Relaxed point defects in TaAlO4 (C2/m)

Each is one defect in a periodic cell, named by the atoms that it adds and removes. Nearby atoms may have rearranged, and its site needn't be the most stable one. Unless it was free, the lattice is the bulk crystal's, which may come from another functional.

Ta in place of one O atom (Al16O63Ta17, charge +5), loosely relaxed in r2SCAN:
96
Lattice="1.9684 7.557 -6.1492 1.9684 -7.557 -6.1492 -10.1626 0 -6.1621" pbc="T T T"
Al -4.45 -0.002 -16.665
O -6.212 -0.001 -16.158
Al -3.921 -2.051 -14.322
Al -3.921 2.048 -14.324
O -0.394 -0.001 -14.166
O -5.742 -1.812 -14.076
O -5.742 1.811 -14.077
Ta -6.395 -3.769 -13.986
Ta -6.395 3.768 -13.986
Ta -6.485 -0.001 -13.938
Ta -2.24 -0.001 -13.032
O -3.553 -1.426 -12.48
O 2.207 0 -12.502
O -3.552 1.425 -12.479
O -6.561 -3.767 -12.189
O -0.765 -1.599 -12.223
O -0.765 1.597 -12.223
O -6.56 3.765 -12.189
O -6.595 -0.001 -12.148
Ta -3.939 -5.682 -10.716
Ta 2.12 -0.001 -10.692
Ta -3.939 5.679 -10.716
O -4.456 -3.767 -10.614
Ta -3.974 -1.885 -10.585
O 1.545 -1.879 -10.581
Ta -3.974 1.882 -10.584
O 1.545 1.878 -10.581
O -4.456 3.765 -10.614
Al -6.435 -3.755 -10.4
Al -0.362 -1.862 -10.366
Al -6.435 -0.001 -10.356
O -4.477 -0.001 -10.438
Al -0.362 1.861 -10.365
Al -6.434 3.754 -10.4
O -6.009 -5.716 -10.073
O -8.22 -3.839 -10.064
O 0.012 -3.773 -10.102
O -6.042 -1.902 -10.132
O -8.235 -0.001 -10.1
O 0.031 -0.001 -10.115
O -6.043 1.9 -10.131
O -8.22 3.837 -10.064
O 0.012 3.772 -10.102
O -6.009 5.713 -10.073
O -2.171 -5.613 -10.004
O -2.181 -1.933 -10.045
O -2.181 1.932 -10.045
O -2.171 5.611 -10.004
O -4.11 -1.889 -8.481
O -4.109 1.887 -8.48
O -6.251 -3.753 -8.355
O 1.983 -3.714 -8.429
O -0.246 -1.863 -8.363
O -6.292 -0.001 -8.4
O 1.942 -0.001 -8.415
O -0.246 1.862 -8.363
O 1.983 3.713 -8.429
O -6.251 3.751 -8.354
O -4.096 -5.697 -8.347
O -0.265 -5.746 -8.331
O -4.096 5.695 -8.347
O -0.265 5.745 -8.331
Al -5.933 -1.869 -8.151
Al -5.933 1.867 -8.15
Al 0.197 -3.668 -8.13
Al 0.126 -0.001 -8.148
Al 0.196 3.667 -8.13
O -7.87 -1.914 -8.011
O -1.834 0 -8.029
O -7.87 1.913 -8.01
Ta -2.205 -5.573 -7.86
O -1.791 -3.734 -7.887
Ta -8.346 -0.001 -7.884
O -1.791 3.733 -7.887
Ta -2.205 5.572 -7.86
Ta -2.319 -1.848 -7.78
Ta -2.318 1.847 -7.779
O 0.262 0 -6.35
O 0.314 -3.777 -6.336
O -5.723 -1.848 -6.348
O -5.723 1.846 -6.348
O 0.313 3.777 -6.336
O -8.55 -0.002 -6.089
O -2.529 -1.842 -5.995
O -2.529 1.841 -5.994
Ta 0.137 -0.001 -4.554
Ta 0.146 -3.783 -4.536
Ta 0.146 3.781 -4.536
O -6.421 -0.002 -4.361
O -0.376 -1.9 -4.345
O -0.375 1.898 -4.345
Al -2.303 -1.886 -4.209
Al -2.302 1.885 -4.208
O -1.957 -0.001 -3.938
O 0.037 -0.001 -2.306
Al -1.688 -0.001 -2

Ta in place of one O atom (Al16O63Ta17, charge +7), loosely relaxed in r2SCAN:
96
Lattice="1.9684 7.557 -6.1492 1.9684 -7.557 -6.1492 -10.1626 0 -6.1621" pbc="T T T"
Al -4.488 -0.003 -16.722
O -6.213 -0.001 -16.125
O -2.127 -1.401 -14.447
O -2.127 1.398 -14.446
Al -3.873 -2.092 -14.269
Al -3.874 2.09 -14.272
O -5.678 -1.758 -14.055
O 0.089 -0.001 -14.149
O -5.677 1.756 -14.054
Ta -6.378 -3.757 -13.99
Ta -6.377 3.756 -13.991
Ta -6.544 -0.001 -13.919
Ta -2.042 0 -12.899
O -3.532 -1.371 -12.498
O 2.262 0 -12.485
O -3.531 1.367 -12.496
O -6.531 -3.767 -12.191
O -0.785 -1.447 -12.239
O -0.785 1.445 -12.24
O -6.53 3.765 -12.192
O -6.665 -0.001 -12.135
Ta -3.95 -5.696 -10.762
Ta -3.95 5.693 -10.762
Ta 2.125 -0.001 -10.686
O -4.461 -3.789 -10.577
Ta -4.004 -1.883 -10.588
O 1.525 -1.874 -10.592
Ta -4.005 1.88 -10.586
O 1.525 1.872 -10.591
O -4.461 3.786 -10.577
O -4.505 -0.001 -10.467
Al -6.436 -3.752 -10.403
Al -6.467 -0.001 -10.358
Al -6.436 3.752 -10.403
Al -0.361 -1.863 -10.329
Al -0.361 1.863 -10.328
O -8.208 -3.872 -10.062
O 0.002 -3.759 -10.117
O -6.058 -1.906 -10.14
O -2.2 -1.906 -10.096
O -8.264 -0.001 -10.092
O 0.009 0 -10.094
O -6.058 1.905 -10.139
O -2.199 1.907 -10.095
O 0.002 3.758 -10.117
O -8.208 3.87 -10.061
O -5.969 -5.759 -10.011
O -2.195 -5.601 -9.965
O -2.195 5.599 -9.966
O -5.97 5.754 -10.012
O -4.124 -1.858 -8.507
O -4.124 1.855 -8.506
O 2.006 -3.668 -8.431
O -0.294 -1.891 -8.355
O -6.313 -0.001 -8.405
O 1.897 -0.001 -8.411
O -0.294 1.891 -8.355
O 2.006 3.667 -8.432
O -0.21 -5.642 -8.326
O -6.211 -3.751 -8.346
O -6.211 3.749 -8.344
O -0.21 5.641 -8.326
Al -5.95 -1.85 -8.168
Al -5.95 1.849 -8.168
Al 0.232 -3.67 -8.129
Al 0.092 0 -8.136
Al 0.232 3.671 -8.128
O -7.882 -1.924 -8.016
O -1.85 0 -8.041
O -7.883 1.922 -8.015
Ta -2.122 -5.598 -7.923
Ta -8.393 -0.001 -7.913
Ta -2.123 5.597 -7.924
O -1.926 -3.758 -7.847
Ta -2.349 -1.838 -7.772
Ta -2.349 1.838 -7.772
O -1.925 3.758 -7.845
O -5.696 -1.896 -6.374
O -5.696 1.893 -6.373
O 0.288 -3.777 -6.343
O 0.22 0 -6.348
O 0.29 3.776 -6.342
O -8.631 -0.003 -6.121
O -2.587 -1.82 -5.994
O -2.587 1.819 -5.994
Ta 0.11 -0.001 -4.551
Ta 0.153 -3.793 -4.541
O -6.449 -0.002 -4.528
Ta 0.153 3.791 -4.54
O -0.388 -1.912 -4.354
O -0.388 1.911 -4.354
Al -2.288 -1.903 -4.233
Al -2.288 1.902 -4.232
O -1.985 -0.001 -3.918
O -0.011 -0.001 -2.319
Al -1.753 -0.002 -1.986

Ta in place of one O atom (Al16O63Ta17, charge -1), loosely relaxed in r2SCAN:
96
Lattice="1.9684 7.557 -6.1492 1.9684 -7.557 -6.1492 -10.1626 0 -6.1621" pbc="T T T"
Al -4.424 0.001 -16.477
O -6.236 0.001 -16.198
Ta -2.034 0.001 -14.718
O -4.223 -0.001 -14.482
Al -4.001 -2.057 -14.265
Al -4 2.058 -14.265
O 0.037 -0.001 -14.171
O -5.896 -1.898 -14.141
O -5.895 1.899 -14.14
Ta -6.385 0.001 -13.96
Ta -6.412 -3.803 -13.949
Ta -6.411 3.804 -13.949
O -3.822 -1.875 -12.478
O 2.24 0 -12.502
O -3.817 1.875 -12.478
O -6.582 -3.768 -12.153
O -0.436 -1.903 -12.182
O -6.56 0 -12.164
O -0.436 1.902 -12.182
O -6.581 3.768 -12.153
Ta -3.955 -1.91 -10.661
Ta 2.137 -0.001 -10.69
Ta -3.954 1.911 -10.661
Ta -3.927 -5.771 -10.59
Ta -3.929 5.772 -10.591
O -4.471 -3.753 -10.489
O 1.673 -1.887 -10.499
O -4.465 0.001 -10.485
O 1.673 1.886 -10.499
O -4.47 3.754 -10.488
Al -6.373 -3.748 -10.351
Al -0.324 -1.886 -10.376
Al -0.324 1.886 -10.375
Al -6.373 3.749 -10.35
Al -6.394 0 -10.343
O 0.081 -0.001 -10.153
O -6.078 -5.639 -10.074
O -2.095 -5.363 -10.058
O -8.204 -3.757 -10.053
O 0.086 -3.753 -10.122
O -6.045 -1.876 -10.106
O -2.146 -1.87 -10.075
O -8.232 0 -10.084
O -6.045 1.877 -10.106
O -2.145 1.869 -10.074
O -8.204 3.757 -10.054
O 0.085 3.752 -10.122
O -2.097 5.364 -10.056
O -6.078 5.639 -10.074
O -0.176 -5.66 -8.353
O -4.161 -5.407 -8.375
O 1.977 -3.771 -8.414
O -4.098 -1.867 -8.384
O -0.169 -1.856 -8.391
O -6.315 0.001 -8.392
O 2 0 -8.398
O -4.098 1.867 -8.384
O -0.168 1.855 -8.391
O 1.978 3.77 -8.414
O -4.162 5.409 -8.373
O -0.175 5.659 -8.353
O -6.31 -3.699 -8.304
O -6.311 3.7 -8.304
Al 0.173 -3.725 -8.137
Al -5.912 -1.83 -8.074
Al 0.175 0 -8.15
Al -5.912 1.831 -8.074
Al 0.173 3.724 -8.137
O -1.725 -3.684 -7.966
O -7.905 -1.876 -7.978
O -1.754 0 -8.027
O -7.905 1.877 -7.978
O -1.725 3.684 -7.965
Ta -2.22 -5.602 -7.861
Ta -2.22 5.601 -7.861
Ta -2.296 -1.859 -7.809
Ta -8.368 0.001 -7.785
Ta -2.296 1.859 -7.809
O 0.353 -3.753 -6.326
O -5.82 -1.621 -6.28
O 0.31 0 -6.329
O -5.82 1.623 -6.279
O 0.353 3.752 -6.326
O -2.421 -1.837 -6.001
O -8.514 0 -5.976
O -2.42 1.835 -6.001
Ta 0.176 -3.777 -4.524
Ta 0.146 -0.001 -4.526
Ta 0.176 3.775 -4.524
O -0.345 -1.889 -4.33
O -0.344 1.888 -4.33
Al -2.306 -1.932 -4.2
Al -2.306 1.931 -4.2
O -1.953 0 -3.932
O 0.015 -0.001 -2.251
Al -1.784 -0.001 -2.012

Ta in place of one O atom (Al16O63Ta17, charge -3), loosely relaxed in r2SCAN:
96
Lattice="1.9684 7.557 -6.1492 1.9684 -7.557 -6.1492 -10.1626 0 -6.1621" pbc="T T T"
Al -4.4 0 -16.499
O -6.217 0.001 -16.189
Ta -2.037 -0.001 -14.714
O -4.223 -0.001 -14.482
Al -4.001 -2.052 -14.279
O 0.251 0 -14.348
Al -3.998 2.052 -14.278
O -5.899 -1.903 -14.15
O -5.897 1.903 -14.148
Ta -6.418 -3.802 -13.952
Ta -6.365 0 -13.966
Ta -6.417 3.803 -13.952
O -3.835 -1.886 -12.483
O 2.28 0.002 -12.497
O -3.83 1.885 -12.483
O -6.598 -3.769 -12.15
O -6.561 0 -12.16
O -0.356 -1.904 -12.127
O -0.358 1.904 -12.125
O -6.597 3.768 -12.15
Ta -3.952 -1.915 -10.664
Ta 2.148 0 -10.686
Ta -3.953 1.915 -10.664
Ta -3.926 -5.792 -10.584
Ta -3.929 5.795 -10.585
O -4.484 -3.75 -10.495
O -4.472 0 -10.488
O -4.483 3.751 -10.494
Al -6.381 -3.752 -10.356
O 1.696 -1.883 -10.448
O 1.695 1.883 -10.448
Al -6.382 3.751 -10.355
Al -0.311 -1.886 -10.342
Al -6.402 0 -10.347
Al -0.312 1.886 -10.341
O -6.1 -5.634 -10.084
O -2.102 -5.382 -10.061
O 0.082 -3.753 -10.115
O -6.052 -1.873 -10.103
O -2.143 -1.866 -10.079
O -8.231 -0.001 -10.076
O 0.087 0 -10.123
O -6.051 1.873 -10.103
O -2.143 1.866 -10.078
O 0.082 3.753 -10.114
O -2.103 5.382 -10.059
O -6.1 5.634 -10.084
O -8.209 -3.75 -10.047
O -8.21 3.749 -10.047
O -0.161 -5.652 -8.364
O -4.186 -5.409 -8.411
O 1.964 -3.774 -8.41
O -4.106 -1.867 -8.394
O -0.173 -1.864 -8.38
O -6.311 0 -8.395
O 2.006 0 -8.388
O -4.106 1.866 -8.393
O -0.173 1.863 -8.38
O 1.965 3.774 -8.41
O -4.188 5.411 -8.408
O -0.161 5.651 -8.363
O -6.315 -3.701 -8.312
O -6.316 3.7 -8.313
Al 0.145 -3.761 -8.131
Al -5.918 -1.833 -8.072
Al 0.177 0 -8.142
Al -5.918 1.833 -8.073
Al 0.146 3.76 -8.13
O -1.749 -3.694 -7.979
O -7.908 -1.876 -7.987
O -1.749 0 -8.018
O -7.908 1.875 -7.987
O -1.747 3.694 -7.976
Ta -2.258 -5.676 -7.809
Ta -2.301 -1.881 -7.803
Ta -8.379 0 -7.799
Ta -2.301 1.88 -7.802
Ta -2.258 5.676 -7.811
O 0.349 -3.766 -6.326
O -5.819 -1.639 -6.288
O 0.324 0.001 -6.337
O -5.821 1.639 -6.288
O 0.352 3.764 -6.326
O -2.422 -1.851 -5.992
O -8.547 -0.002 -5.989
O -2.421 1.849 -5.992
Ta 0.162 -3.779 -4.524
Ta 0.137 -0.001 -4.531
Ta 0.161 3.778 -4.524
O -0.339 -1.892 -4.328
O -0.339 1.892 -4.328
Al -2.316 -1.926 -4.182
Al -2.315 1.926 -4.182
O -1.919 -0.001 -3.985
O 0.006 0 -2.27
Al -1.801 0 -2.021

Ta in place of one O atom (Al16O63Ta17, charge +2, atomic moments summing to 0.8 μB), loosely relaxed in r2SCAN:
96
Lattice="1.9684 7.557 -6.1492 1.9684 -7.557 -6.1492 -10.1626 0 -6.1621" pbc="T T T"
Al -4.509 0 -16.532
O -6.252 0 -16.165
Ta -1.958 0 -14.747
O -4.002 0 -14.511
Al -3.968 -2.053 -14.277
Al -3.967 2.054 -14.276
O -5.841 -1.861 -14.155
O -5.84 1.862 -14.155
O 0.012 0 -14.084
Ta -6.408 -3.785 -13.976
Ta -6.408 3.786 -13.976
Ta -6.438 0.001 -13.949
O -3.76 -1.885 -12.49
O 2.219 0 -12.471
O -3.758 1.885 -12.489
O -6.553 -3.766 -12.174
O -6.568 0 -12.158
O -6.552 3.766 -12.174
O -0.46 -1.922 -12.103
O -0.46 1.921 -12.102
Ta -3.925 -5.586 -10.693
Ta -3.933 -1.865 -10.676
Ta 2.098 -0.001 -10.663
Ta -3.933 1.865 -10.676
Ta -3.925 5.586 -10.693
O -4.475 -3.742 -10.517
O 1.637 -1.888 -10.46
O -4.456 0 -10.511
O 1.637 1.888 -10.46
O -4.474 3.743 -10.517
Al -6.415 -3.721 -10.38
Al -6.412 0 -10.356
Al -6.415 3.721 -10.38
Al -0.327 -1.89 -10.298
Al -0.327 1.889 -10.298
O -5.989 -5.721 -10.127
O -8.217 -3.793 -10.075
O 0.041 -3.78 -10.089
O -6.037 -1.872 -10.134
O -2.153 -1.862 -10.062
O -8.226 0 -10.068
O 0.063 0 -10.11
O -6.037 1.872 -10.134
O -2.153 1.862 -10.061
O -8.217 3.793 -10.075
O 0.041 3.779 -10.088
O -5.989 5.722 -10.126
O -2.151 -5.673 -10.04
O -2.151 5.671 -10.041
O -4.108 -5.449 -8.404
O 1.975 -3.758 -8.402
O -6.292 -3.73 -8.385
O -4.105 -1.88 -8.415
O -0.202 -1.862 -8.353
O -6.295 0 -8.398
O 1.968 0 -8.359
O -4.104 1.88 -8.415
O -0.202 1.862 -8.353
O -6.292 3.73 -8.385
O 1.975 3.758 -8.402
O -4.109 5.45 -8.403
O -0.207 -5.675 -8.322
O -0.207 5.674 -8.323
Al -5.918 -1.852 -8.151
Al -5.917 1.853 -8.15
Al 0.169 -3.727 -8.126
Al 0.141 0 -8.113
Al 0.17 3.726 -8.126
O -1.765 -3.707 -8.011
O -7.884 -1.894 -8.005
O -1.795 0 -7.994
O -7.884 1.894 -8.004
O -1.765 3.706 -8.01
Ta -2.319 -1.861 -7.787
Ta -8.342 0.001 -7.816
Ta -2.319 1.861 -7.787
Ta -2.194 -5.578 -7.734
Ta -2.194 5.578 -7.735
O 0.296 -3.775 -6.321
O -5.802 -1.741 -6.332
O 0.291 0 -6.309
O -5.801 1.741 -6.332
O 0.296 3.775 -6.321
O -2.463 -1.875 -5.981
O -8.42 -0.001 -5.994
O -2.463 1.874 -5.981
Ta 0.147 -3.777 -4.519
Ta 0.151 -0.001 -4.512
Ta 0.147 3.776 -4.519
O -0.353 -1.888 -4.314
O -0.353 1.887 -4.313
Al -2.29 -1.891 -4.18
Al -2.289 1.89 -4.18
O -1.942 0 -3.906
O 0.031 0 -2.225
Al -1.75 0 -1.977

Ta in place of one O atom (Al16O63Ta17, charge +4, atomic moments summing to 0.8 μB), loosely relaxed in r2SCAN:
96
Lattice="1.9684 7.557 -6.1492 1.9684 -7.557 -6.1492 -10.1626 0 -6.1621" pbc="T T T"
Al -4.428 -0.001 -16.603
O -6.194 -0.001 -16.153
Al -4.011 -2.093 -14.389
Al -4.011 2.092 -14.388
O -5.818 -1.869 -14.122
O -5.818 1.867 -14.123
Ta -6.424 -3.803 -13.991
Ta -6.44 -0.001 -13.951
O -0.51 -0.001 -14.043
Ta -6.424 3.801 -13.991
Ta -2.592 -0.001 -13.502
O -3.63 -1.441 -12.515
O 2.204 -0.001 -12.474
O -3.631 1.441 -12.515
O -6.574 -3.768 -12.194
O -6.549 -0.001 -12.158
O -6.574 3.766 -12.194
O -0.448 -1.971 -12.122
O -0.447 1.969 -12.122
Ta -3.938 -5.665 -10.724
Ta 2.137 -0.001 -10.662
Ta -3.938 5.662 -10.725
O -4.426 -3.75 -10.638
Ta -3.939 -1.866 -10.619
Ta -3.939 1.864 -10.619
O -4.427 3.748 -10.639
O 1.637 -1.89 -10.455
O 1.637 1.888 -10.455
Al -6.436 -3.723 -10.417
Al -6.425 -0.001 -10.363
O -4.466 -0.001 -10.431
Al -6.436 3.721 -10.417
Al -0.308 -1.897 -10.311
Al -0.308 1.895 -10.311
O -6.026 -5.658 -10.122
O -8.229 -3.778 -10.068
O 0.027 -3.801 -10.061
O -6.029 -1.891 -10.147
O -2.152 -1.869 -10.09
O -8.227 -0.001 -10.091
O 0.068 -0.001 -10.123
O -6.029 1.889 -10.146
O -2.152 1.867 -10.09
O -8.229 3.777 -10.067
O 0.027 3.799 -10.061
O -6.027 5.656 -10.123
O -2.189 -5.655 -10.03
O -2.189 5.653 -10.03
O -4.092 -1.892 -8.489
O -4.092 1.89 -8.489
O 1.958 -3.792 -8.403
O -6.266 -3.717 -8.369
O -0.227 -1.868 -8.354
O -6.28 -0.001 -8.408
O 1.969 -0.001 -8.379
O -0.226 1.866 -8.354
O -6.266 3.716 -8.368
O 1.958 3.79 -8.403
O -0.305 -5.776 -8.307
O -4.15 -5.644 -8.349
O -4.151 5.642 -8.35
O -0.305 5.774 -8.307
Al -5.916 -1.856 -8.164
Al -5.915 1.854 -8.164
Al 0.16 -3.718 -8.126
Al 0.143 -0.001 -8.133
Al 0.16 3.717 -8.126
O -1.801 -3.729 -8.019
O -7.859 -1.894 -8.003
O -1.811 -0.001 -8.011
O -7.859 1.892 -8.003
O -1.8 3.727 -8.019
Ta -8.339 -0.001 -7.853
Ta -2.249 -5.58 -7.771
Ta -2.306 -1.86 -7.786
Ta -2.306 1.859 -7.786
Ta -2.249 5.579 -7.771
O -5.722 -1.808 -6.357
O -5.722 1.806 -6.356
O 0.268 -3.786 -6.331
O 0.279 -0.001 -6.337
O 0.268 3.784 -6.331
O -2.506 -1.88 -5.998
O -8.498 -0.001 -6.049
O -2.506 1.878 -5.998
Ta 0.135 -3.768 -4.528
Ta 0.143 -0.001 -4.542
Ta 0.135 3.766 -4.528
O -0.383 -1.883 -4.332
O -0.383 1.882 -4.332
Al -2.325 -1.873 -4.195
O -6.426 -0.001 -4.236
Al -2.325 1.871 -4.194
O -1.958 -0.001 -3.933
O 0.042 -0.001 -2.276
Al -1.687 -0.001 -1.976

Ta in place of one O atom (Al16O63Ta17, charge +6, atomic moments summing to 0.7 μB), loosely relaxed in r2SCAN:
96
Lattice="1.9684 7.557 -6.1492 1.9684 -7.557 -6.1492 -10.1626 0 -6.1621" pbc="T T T"
Al -4.475 -0.001 -16.698
O -6.214 -0.001 -16.137
Al -3.882 -2.129 -14.273
Al -3.882 2.128 -14.272
O -5.694 -1.776 -14.063
O -0.26 -0.001 -14.149
O -5.694 1.774 -14.063
Ta -6.392 -3.766 -13.991
Ta -6.392 3.765 -13.991
Ta -6.527 -0.001 -13.929
Ta -2.065 -0.001 -12.926
O -3.55 -1.385 -12.513
O 2.213 -0.001 -12.501
O -3.549 1.384 -12.513
O -6.554 -3.765 -12.193
O -0.75 -1.552 -12.222
O -0.75 1.551 -12.222
O -6.553 3.763 -12.193
O -6.645 -0.001 -12.143
Ta -3.947 -5.689 -10.715
Ta 2.12 -0.001 -10.694
Ta -3.946 5.686 -10.715
O -4.465 -3.775 -10.605
Ta -3.987 -1.879 -10.606
O 1.544 -1.878 -10.58
Ta -3.987 1.876 -10.606
O 1.544 1.876 -10.58
O -4.465 3.773 -10.605
O -4.49 -0.001 -10.454
Al -6.437 -3.747 -10.405
Al -0.36 -1.865 -10.354
Al -6.452 -0.001 -10.36
Al -0.36 1.863 -10.354
Al -6.437 3.745 -10.405
O -8.214 -3.852 -10.06
O 0.011 -3.77 -10.107
O -6.049 -1.899 -10.142
O -2.194 -1.931 -10.075
O -8.25 -0.001 -10.096
O 0.026 -0.001 -10.115
O -6.049 1.897 -10.141
O -2.194 1.93 -10.075
O 0.011 3.768 -10.107
O -8.214 3.85 -10.06
O -6 -5.735 -10.019
O -2.174 -5.606 -9.992
O -2.174 5.605 -9.993
O -6 5.733 -10.019
O -4.119 -1.877 -8.499
O -4.119 1.876 -8.498
O 1.99 -3.693 -8.43
O -0.266 -1.866 -8.368
O -6.304 -0.001 -8.406
O 1.913 -0.001 -8.413
O -0.265 1.865 -8.368
O 1.99 3.691 -8.43
O -4.088 -5.813 -8.318
O -0.244 -5.722 -8.334
O -6.241 -3.722 -8.342
O -6.24 3.721 -8.342
O -0.244 5.72 -8.334
O -4.088 5.811 -8.318
Al 0.207 -3.661 -8.132
Al -5.939 -1.848 -8.15
Al 0.104 -0.001 -8.149
Al -5.939 1.846 -8.15
Al 0.207 3.659 -8.132
O -7.885 -1.917 -8.012
O -1.846 -0.001 -8.046
O -7.885 1.915 -8.012
Ta -2.169 -5.569 -7.888
O -1.819 -3.733 -7.882
Ta -8.369 -0.001 -7.9
O -1.818 3.731 -7.882
Ta -2.169 5.568 -7.888
Ta -2.336 -1.842 -7.785
Ta -2.336 1.841 -7.784
O 0.239 -0.001 -6.356
O 0.307 -3.78 -6.341
O -5.725 -1.837 -6.344
O -5.726 1.836 -6.344
O 0.307 3.779 -6.341
O -8.585 -0.002 -6.104
O -2.552 -1.837 -6.002
O -2.552 1.835 -6.002
Ta 0.125 -0.001 -4.559
Ta 0.15 -3.787 -4.54
Ta 0.15 3.784 -4.54
O -0.38 -1.905 -4.354
O -6.446 -0.001 -4.371
O -0.38 1.903 -4.353
Al -2.297 -1.891 -4.225
Al -2.297 1.89 -4.224
O -1.97 -0.001 -3.936
O 0.018 -0.001 -2.318
Al -1.704 -0.001 -2

Ta in place of one Al atom (Al15O64Ta17, charge +2), loosely relaxed in r2SCAN:
96
Lattice="1.9684 7.557 -6.1492 1.9684 -7.557 -6.1492 -10.1626 0 -6.1621" pbc="T T T"
Ta -4.46 0.002 -16.568
O -6.333 0.002 -16.207
O -4.301 0.002 -14.46
Al -3.913 -1.933 -14.218
O 0.167 0 -14.155
Al -3.912 1.936 -14.209
O -5.873 -1.874 -14.131
O -5.87 1.875 -14.128
Ta -6.39 -3.77 -13.95
Ta -6.39 3.771 -13.95
Ta -6.433 0 -13.904
O 2.247 0 -12.478
O -3.762 -1.908 -12.444
O -3.759 1.91 -12.439
O -6.526 -3.776 -12.144
O -0.471 -1.887 -12.132
O -6.573 0 -12.12
O -0.473 1.887 -12.133
O -6.524 3.782 -12.143
Ta -3.861 -5.613 -10.662
Ta 1.994 0 -10.693
Ta -3.861 5.612 -10.66
Ta -3.92 -1.881 -10.64
Ta -3.92 1.88 -10.635
O -4.443 -3.775 -10.469
O 1.619 -1.895 -10.47
O -4.431 0 -10.489
O 1.619 1.895 -10.472
O -4.445 3.774 -10.466
Al -6.395 -3.707 -10.34
Al -0.335 -1.926 -10.321
Al -6.363 -0.001 -10.331
Al -0.336 1.926 -10.321
Al -6.395 3.706 -10.338
O -6.022 -5.65 -10.124
O -2.107 -5.638 -10.069
O -8.201 -3.78 -10.055
O 0.057 -3.787 -10.098
O -6.019 -1.876 -10.101
O -8.212 -0.001 -10.078
O 0.019 0.001 -10.12
O -6.02 1.875 -10.1
O -8.201 3.779 -10.056
O 0.058 3.786 -10.098
O -2.106 5.638 -10.07
O -6.02 5.651 -10.108
O -2.139 -1.906 -10.05
O -2.139 1.906 -10.048
O -4.082 -5.682 -8.432
O -6.263 -3.78 -8.364
O 1.99 -3.774 -8.39
O -4.076 -1.887 -8.398
O -0.208 -1.89 -8.358
O -6.262 -0.001 -8.375
O 1.964 0.001 -8.393
O -4.076 1.886 -8.398
O -0.207 1.89 -8.358
O -6.266 3.776 -8.363
O 1.991 3.773 -8.389
O -4.079 5.682 -8.429
O -0.206 5.674 -8.35
O -0.207 -5.674 -8.35
Al 0.167 -3.781 -8.121
Al -5.885 -1.89 -8.123
Al 0.14 0 -8.136
Al -5.886 1.889 -8.122
Al 0.167 3.78 -8.12
O -1.787 -3.784 -7.977
O -7.849 -1.883 -7.981
Ta -8.351 -0.001 -7.997
O -1.794 0 -7.99
O -7.852 1.88 -7.973
O -1.786 3.784 -7.976
Ta -2.282 -5.666 -7.781
Ta -2.281 -1.89 -7.783
Ta -2.28 1.891 -7.782
Ta -2.28 5.667 -7.78
O 0.318 -3.782 -6.313
O -5.747 -1.898 -6.315
O 0.299 0 -6.337
O -5.744 1.896 -6.315
O 0.317 3.783 -6.313
O -8.623 -0.015 -6.112
O -2.419 -1.891 -5.983
O -2.42 1.89 -5.982
Ta 0.129 0 -4.55
Ta 0.167 -3.777 -4.513
Ta 0.167 3.776 -4.513
O -6.342 0 -4.371
O -0.321 -1.889 -4.322
O -0.321 1.889 -4.322
Al -2.262 -1.899 -4.178
Al -2.262 1.898 -4.177
O -1.916 0 -3.973
O 0.002 0 -2.281
Al -1.824 0 -1.996

Ta in place of one Al atom (Al15O64Ta17, charge +1, atomic moments summing to 0.8 μB), loosely relaxed in r2SCAN:
96
Lattice="1.9684 7.557 -6.1492 1.9684 -7.557 -6.1492 -10.1626 0 -6.1621" pbc="T T T"
Ta -4.446 0 -16.586
O -6.345 0 -16.219
O -4.294 0.001 -14.447
Al -3.917 -1.931 -14.226
O 0.164 0 -14.155
Al -3.917 1.931 -14.223
O -5.872 -1.881 -14.135
O -5.871 1.881 -14.134
Ta -6.384 -3.778 -13.947
Ta -6.417 0 -13.929
Ta -6.384 3.778 -13.947
O 2.252 0 -12.49
O -3.764 -1.908 -12.446
O -3.763 1.909 -12.445
O -6.517 -3.779 -12.137
O -0.468 -1.887 -12.132
O -6.555 -0.001 -12.137
O -0.468 1.886 -12.132
O -6.517 3.78 -12.137
Ta -3.89 -5.621 -10.658
Ta 2.01 -0.001 -10.698
Ta -3.89 5.62 -10.658
Ta -3.917 -1.878 -10.643
Ta -3.917 1.877 -10.642
O -4.425 -3.758 -10.459
O 1.614 -1.907 -10.464
O -4.434 0 -10.487
O 1.614 1.906 -10.464
O -4.426 3.757 -10.458
Al -6.385 -3.714 -10.33
Al -0.328 -1.922 -10.321
Al -6.369 0 -10.343
Al -0.328 1.921 -10.321
Al -6.386 3.713 -10.33
O -5.988 -5.607 -10.082
O -2.12 -5.63 -10.06
O -8.198 -3.78 -10.059
O 0.051 -3.788 -10.097
O -6.018 -1.875 -10.104
O -8.217 0 -10.108
O 0.019 0 -10.112
O -6.018 1.875 -10.104
O -8.198 3.779 -10.059
O 0.051 3.787 -10.097
O -5.988 5.607 -10.078
O -2.121 5.63 -10.061
O -2.135 -1.897 -10.048
O -2.135 1.897 -10.048
O -4.077 -5.664 -8.405
O -0.206 -5.673 -8.354
O 1.991 -3.783 -8.39
O -4.078 -1.876 -8.395
O -0.207 -1.892 -8.355
O -6.27 0 -8.384
O 1.965 0 -8.39
O -4.078 1.875 -8.396
O -0.207 1.891 -8.354
O 1.991 3.783 -8.39
O -4.076 5.664 -8.404
O -0.206 5.673 -8.354
O -6.263 -3.767 -8.349
O -6.263 3.765 -8.348
Al 0.169 -3.782 -8.121
Al -5.894 -1.883 -8.122
Al 0.145 0 -8.141
Al -5.894 1.883 -8.122
Al 0.169 3.782 -8.121
O -1.785 -3.78 -7.972
O -7.849 -1.892 -7.997
Ta -8.363 0 -7.995
O -1.794 0 -7.988
O -7.851 1.89 -7.992
O -1.785 3.78 -7.972
Ta -2.283 -5.666 -7.784
Ta -2.283 -1.889 -7.786
Ta -2.283 1.89 -7.786
Ta -2.282 5.666 -7.784
O 0.319 -3.782 -6.314
O -5.756 -1.886 -6.315
O 0.289 0 -6.343
O -5.754 1.885 -6.315
O 0.319 3.782 -6.314
O -8.634 -0.004 -6.147
O -2.43 -1.891 -5.985
O -2.43 1.89 -5.985
Ta 0.124 -0.001 -4.553
Ta 0.168 -3.779 -4.51
Ta 0.168 3.778 -4.51
O -0.333 -1.89 -4.329
O -6.298 0 -4.301
O -0.333 1.889 -4.33
Al -2.278 -1.899 -4.179
Al -2.277 1.898 -4.179
O -1.932 0 -3.978
O -0.009 -0.001 -2.307
Al -1.825 0 -2.001
